Relaxed surfaces of ZnGaNi2 (Fm-3m)

Miller indices refer to the conventional cell with roughly a = 5.7 Å. A slab's termination, or an adsorbate's site, needn't be the most stable one. Unless it was free, the lattice is the bulk crystal's, which may come from another functional.

A (110) slab (4 Ga, 8 Ni and 4 Zn atoms), relaxed in RPBE:
16
Lattice="4.1466 0 0 0 5.8641 0 0 0 20.1998" pbc="T T F"
Zn 0 0 6.827
Ga 0 2.932 6.839
Ni 2.073 1.523 7.118
Ni 2.073 4.341 7.118
Ga 2.073 0 9.053
Ni 0 1.477 9.059
Zn 2.073 2.932 9.125
Ni 0 4.387 9.059
Zn 0 0 11.075
Ni 2.073 1.455 11.141
Ga 0 2.932 11.147
Ni 2.073 4.409 11.141
Ni 0 1.409 13.081
Ni 0 4.455 13.081
Ga 2.073 0 13.36
Zn 2.073 2.932 13.373

A (110) slab with H added as an adsorbate (8 Ga, 1 H, 16 Ni and 8 Zn atoms), relaxed in RPBE with the first 16 atoms held:
33
Lattice="4.1466 5.8641 0 -4.1466 5.8641 0 0 0 20.1998" pbc="T T F"
Zn 0 0 5.577
Ga 0 2.932 5.589
Zn 0 5.864 5.577
Ga 0 8.796 5.589
Ni -2.073 4.341 5.868
Ni 2.073 4.341 5.868
Ni -2.073 7.387 5.868
Ni 2.073 7.387 5.868
Ni 0 1.477 7.809
Ni 0 4.387 7.809
Ga -2.073 5.864 7.803
Ga 2.073 5.864 7.803
Ni 0 7.341 7.809
Ni 0 10.251 7.809
Zn -2.073 2.932 7.875
Zn 2.073 2.932 7.875
Zn 0 0.037 9.84
Ga 0 2.932 9.846
Zn 0 5.827 9.84
Ni -2.088 4.401 9.887
Ni 2.087 4.402 9.885
Ni -2.059 7.326 9.885
Ni 2.059 7.327 9.887
Ga -0.001 8.796 9.909
Ni -0.005 7.213 11.828
Ni -0.005 10.379 11.828
Ni -0.006 1.528 11.874
Ni -0.006 4.336 11.874
Ga -2.078 5.864 12.079
Ga 2.069 5.864 12.079
Zn -1.985 8.796 12.111
Zn 1.976 8.796 12.111
H 0.042 2.932 12.804

A (110) slab with CH3 added as an adsorbate (1 C, 8 Ga, 3 H, 16 Ni and 8 Zn atoms), relaxed in RPBE with the first 16 atoms held:
36
Lattice="4.1466 5.8641 0 -4.1466 5.8641 0 0 0 20.1998" pbc="T T F"
Zn 0 0 5.577
Ga 0 2.932 5.589
Zn 0 5.864 5.577
Ga 0 8.796 5.589
Ni -2.073 4.341 5.868
Ni 2.073 4.341 5.868
Ni -2.073 7.387 5.868
Ni 2.073 7.387 5.868
Ni 0 1.477 7.809
Ni 0 4.387 7.809
Ga -2.073 5.864 7.803
Ga 2.073 5.864 7.803
Ni 0 7.341 7.809
Ni 0 10.251 7.809
Zn -2.073 2.932 7.875
Zn 2.073 2.932 7.875
Zn -0.002 0.01 9.807
Ga -0.001 2.956 9.911
Ni -2.072 4.41 9.883
Ni 2.074 4.41 9.877
Zn -0.001 5.825 9.877
Ni -2.073 7.321 9.88
Ni 2.066 7.325 9.881
Ga -0.003 8.795 9.879
Ni -0.019 1.421 11.807
Ni -0.018 7.297 11.819
Ni -0.019 10.336 11.806
Ga -2.104 5.869 12.041
Ga 2.066 5.873 12.036
Ni -0.016 4.377 12.071
Zn -2.044 8.798 12.065
Zn 2.005 8.804 12.071
C 0.06 4.071 14.077
H -0.546 3.218 14.411
H 1.086 3.923 14.445
H -0.337 4.996 14.516

A (110) slab with CH3 added as an adsorbate (1 C, 8 Ga, 3 H, 16 Ni and 8 Zn atoms), relaxed in RPBE with the first 16 atoms held:
36
Lattice="4.1466 5.8641 0 -4.1466 5.8641 0 0 0 20.1998" pbc="T T F"
Zn 0 0 5.577
Ga 0 2.932 5.589
Zn 0 5.864 5.577
Ga 0 8.796 5.589
Ni -2.073 4.341 5.868
Ni 2.073 4.341 5.868
Ni -2.073 7.387 5.868
Ni 2.073 7.387 5.868
Ni 0 1.477 7.809
Ni 0 4.387 7.809
Ga -2.073 5.864 7.803
Ga 2.073 5.864 7.803
Ni 0 7.341 7.809
Ni 0 10.251 7.809
Zn -2.073 2.932 7.875
Zn 2.073 2.932 7.875
Zn 0.016 0.075 9.856
Ga 0.013 2.932 9.867
Ni -2.083 4.407 9.872
Ni 2.113 4.402 9.884
Zn 0.016 5.79 9.856
Ni -2.034 7.327 9.884
Ni 2.063 7.321 9.872
Ga 0.025 8.796 9.892
Ni 0.088 7.193 11.807
Ni 0.088 10.399 11.807
Ni 0.105 1.602 11.946
Ni 0.106 4.264 11.945
Ga -1.99 5.867 12.032
Ga 2.158 5.862 12.032
Zn -1.83 8.796 12.04
Zn 2.035 8.796 12.043
C -0.322 2.93 13.676
H 0.224 2.047 14.062
H 0.216 3.822 14.055
H -1.303 2.929 14.183

A (110) slab with CH3 added as an adsorbate (1 C, 8 Ga, 3 H, 16 Ni and 8 Zn atoms), relaxed in RPBE with the first 16 atoms held:
36
Lattice="4.1466 5.8641 0 -4.1466 5.8641 0 0 0 20.1998" pbc="T T F"
Zn 0 0 5.577
Ga 0 2.932 5.589
Zn 0 5.864 5.577
Ga 0 8.796 5.589
Ni -2.073 4.341 5.868
Ni 2.073 4.341 5.868
Ni -2.073 7.387 5.868
Ni 2.073 7.387 5.868
Ni 0 1.477 7.809
Ni 0 4.387 7.809
Ga -2.073 5.864 7.803
Ga 2.073 5.864 7.803
Ni 0 7.341 7.809
Ni 0 10.251 7.809
Zn -2.073 2.932 7.875
Zn 2.073 2.932 7.875
Zn 0.003 5.864 9.819
Zn 4.142 5.864 9.82
Ga -0.001 2.933 9.855
Ni 2.072 4.412 9.854
Ni 2.072 7.317 9.854
Ga -0.001 8.796 9.855
Ni -2.075 4.452 9.986
Ni -2.075 7.276 9.986
Ni -0.017 1.443 11.789
Ni 0.01 4.423 11.789
Ni 0.01 7.305 11.789
Ni -0.017 10.285 11.789
Ga 2.07 5.864 12.044
Zn 2.068 2.95 12.078
Zn 2.068 8.778 12.078
Ga -2.078 5.864 12.409
C -2.059 5.864 14.467
H -1.533 4.967 14.815
H -3.092 5.864 14.836
H -1.533 6.761 14.815
